Relaxed structures from a DFT study of Ni substituting for Ru at the Σ3 (111)[1-10] symmetric tilt grain boundary in CsCl-type RuAl

They can include metastable forms and reference structures, such as a clean host or a free molecule. Learned potentials proposed many of the starting structures, and made any amorphous part.

A periodic cell (Al56NiRu55), relaxed in r2SCAN with the first 20 atoms held:
112
Lattice="8.4373 0 0 4.2186 7.3069 0 0 0 24.9677" pbc="T T T"
Al 4.219 1.218 0
Al 8.437 1.218 0
Al 6.328 4.871 0
Al 10.547 4.871 0
Ru 2.109 0 1.16
Ru 6.328 0 1.16
Ru 4.219 3.653 1.16
Ru 8.437 3.653 1.16
Al 2.109 2.436 1.958
Al 6.328 2.436 1.958
Al 4.219 6.089 1.958
Al 8.437 6.089 1.958
Al 2.109 2.436 23.01
Al 6.328 2.436 23.01
Al 4.219 6.089 23.01
Al 8.437 6.089 23.01
Ru 2.109 0 23.808
Ru 6.328 0 23.808
Ru 4.219 3.653 23.808
Ru 8.437 3.653 23.808
Ru 4.219 1.217 2.617
Ru 8.437 1.217 2.617
Ru 6.328 4.871 2.618
Ru 10.546 4.87 2.616
Al 6.328 0 3.754
Al 4.22 3.651 3.754
Al 8.436 3.651 3.754
Al 6.328 7.306 3.763
Ru 2.109 2.434 4.493
Ru 6.328 2.435 4.496
Ru 4.22 6.088 4.493
Ru 8.437 6.088 4.493
Al 4.218 1.217 5.369
Al 8.438 1.217 5.369
Al 6.328 4.873 5.369
Al 10.547 4.871 5.362
Ru 6.328 0 6.245
Ru 4.218 3.654 6.245
Ru 8.438 3.655 6.245
Ru 2.109 0.001 6.265
Al 2.109 2.435 7.125
Al 6.328 2.438 7.132
Al 4.221 6.092 7.124
Al 8.435 6.092 7.125
Ru 4.214 1.218 8.004
Ru 8.442 1.217 8.005
Ru 6.328 4.88 8.004
Ru 10.547 4.874 7.99
Al 6.328 0.009 8.733
Al 4.223 3.654 8.733
Al 8.432 3.654 8.733
Al 2.109 0.002 8.801
Ru 2.11 2.441 9.858
Ru 6.328 2.439 9.89
Ru 4.216 6.089 9.857
Ru 8.441 6.09 9.857
Al 4.192 1.204 10.537
Al 8.465 1.203 10.537
Al 6.329 4.906 10.537
Al 10.546 4.872 10.532
Ni 2.11 0.004 11.276
Ru 6.328 0.012 11.324
Ru 4.229 3.65 11.325
Ru 8.428 3.649 11.326
Al 2.109 2.353 12.45
Al 6.328 2.438 12.5
Al 4.294 6.138 12.451
Al 8.363 6.137 12.451
Ru 2.11 0.003 13.639
Ru 4.213 3.657 13.632
Ru 8.441 3.657 13.633
Ru 10.546 7.303 13.632
Al 4.223 1.22 14.434
Al 8.433 1.22 14.434
Al 6.327 4.869 14.434
Al 10.546 4.873 14.429
Ru 2.109 2.443 15.085
Ru 6.328 2.438 15.105
Ru 4.214 6.087 15.087
Ru 8.441 6.087 15.088
Al 2.109 0.002 16.205
Al 6.328 0.003 16.227
Al 4.22 3.655 16.228
Al 8.436 3.655 16.228
Ru 4.218 1.219 16.969
Ru 8.438 1.219 16.968
Ru 6.328 4.874 16.969
Ru 10.546 4.873 16.966
Al 2.109 2.435 17.837
Al 6.328 2.437 17.842
Al 4.22 6.091 17.837
Al 8.436 6.091 17.837
Ru 2.109 0.001 18.714
Ru 6.328 0 18.718
Ru 4.217 3.654 18.719
Ru 8.438 3.654 18.719
Al 4.218 1.217 19.602
Al 8.438 1.217 19.602
Al 6.328 4.871 19.602
Al 10.546 4.871 19.599
Ru 2.109 2.435 20.473
Ru 6.328 2.435 20.474
Ru 4.218 6.087 20.473
Ru 8.437 6.088 20.474
Al 4.219 3.652 21.213
Al 8.437 3.652 21.213
Al 6.327 7.305 21.211
Al 10.546 7.306 21.213
Ru 6.328 4.871 22.35
Ru 4.219 1.217 22.351
Ru 8.437 1.217 22.35
Ru 10.547 4.871 22.351

A periodic cell (Al56NiRu55), relaxed in r2SCAN with the first 20 atoms held:
112
Lattice="8.4373 0 0 4.2186 7.3069 0 0 0 24.9677" pbc="T T T"
Al 4.219 1.218 0
Al 8.437 1.218 0
Al 6.328 4.871 0
Al 10.547 4.871 0
Ru 2.109 0 1.16
Ru 6.328 0 1.16
Ru 4.219 3.653 1.16
Ru 8.437 3.653 1.16
Al 2.109 2.436 1.958
Al 6.328 2.436 1.958
Al 4.219 6.089 1.958
Al 8.437 6.089 1.958
Al 2.109 2.436 23.01
Al 6.328 2.436 23.01
Al 4.219 6.089 23.01
Al 8.437 6.089 23.01
Ru 2.109 0 23.808
Ru 6.328 0 23.808
Ru 4.219 3.653 23.808
Ru 8.437 3.653 23.808
Ru 4.22 1.216 2.61
Ru 8.435 1.216 2.611
Ru 6.328 4.87 2.613
Ru 10.547 4.872 2.611
Al 4.222 3.654 3.757
Al 8.435 3.653 3.757
Al 6.328 7.302 3.757
Al 10.547 7.305 3.752
Ru 2.11 2.434 4.477
Ru 6.328 2.432 4.493
Ru 4.218 6.089 4.493
Ru 8.439 6.089 4.493
Al 4.218 1.218 5.365
Al 8.439 1.218 5.365
Al 6.328 4.871 5.364
Al 10.547 4.869 5.365
Ru 6.328 0 6.239
Ru 4.22 3.654 6.252
Ru 8.436 3.654 6.251
Ru 6.328 7.306 6.252
Al 2.11 2.437 7.064
Al 6.328 2.431 7.126
Al 4.214 6.092 7.126
Al 8.442 6.092 7.126
Ru 4.192 1.234 8.011
Ru 8.464 1.234 8.011
Ru 10.547 4.842 8.011
Ru 6.328 4.873 7.997
Al 6.328 0.002 8.707
Al 4.245 3.67 8.754
Al 8.412 3.67 8.753
Al 6.328 7.279 8.755
Ni 2.11 2.436 9.698
Ru 6.329 2.41 9.861
Ru 4.196 6.103 9.858
Ru 8.461 6.103 9.859
Al 4.172 1.245 10.529
Al 8.485 1.244 10.529
Al 10.548 4.815 10.528
Al 6.329 4.873 10.542
Ru 2.11 0.034 11.335
Ru 6.328 0 11.283
Ru 4.193 3.638 11.335
Ru 8.465 3.638 11.333
Al 2.11 2.439 12.375
Al 6.328 2.449 12.469
Al 4.228 6.088 12.467
Al 8.428 6.087 12.468
Ru 6.327 0.001 13.605
Ru 2.109 0.007 13.667
Ru 4.213 3.653 13.665
Ru 8.443 3.653 13.664
Al 4.235 1.211 14.434
Al 8.42 1.212 14.433
Al 6.328 4.872 14.448
Al 10.546 4.892 14.434
Ru 2.109 2.438 15.055
Ru 6.327 2.444 15.098
Ru 4.224 6.089 15.095
Ru 8.43 6.089 15.097
Al 2.109 0.005 16.242
Al 6.328 0.003 16.214
Al 4.217 3.656 16.241
Al 8.438 3.656 16.241
Ru 4.219 1.22 16.967
Ru 8.437 1.22 16.966
Ru 6.328 4.874 16.98
Ru 10.547 4.875 16.966
Al 2.109 2.438 17.838
Al 6.328 2.436 17.844
Al 4.217 6.092 17.843
Al 8.439 6.092 17.844
Ru 2.109 0.002 18.726
Ru 6.328 0.001 18.715
Ru 4.218 3.654 18.726
Ru 8.438 3.654 18.726
Al 4.22 1.217 19.603
Al 8.436 1.217 19.603
Al 6.328 4.871 19.608
Al 10.546 4.872 19.602
Ru 2.109 2.435 20.475
Ru 6.328 2.434 20.477
Ru 4.218 6.088 20.477
Ru 8.438 6.089 20.477
Al 2.109 0 21.217
Al 4.218 3.652 21.216
Al 8.438 3.652 21.216
Al 10.547 7.306 21.211
Ru 4.219 1.217 22.352
Ru 8.437 1.217 22.352
Ru 6.328 4.87 22.353
Ru 10.547 4.871 22.353
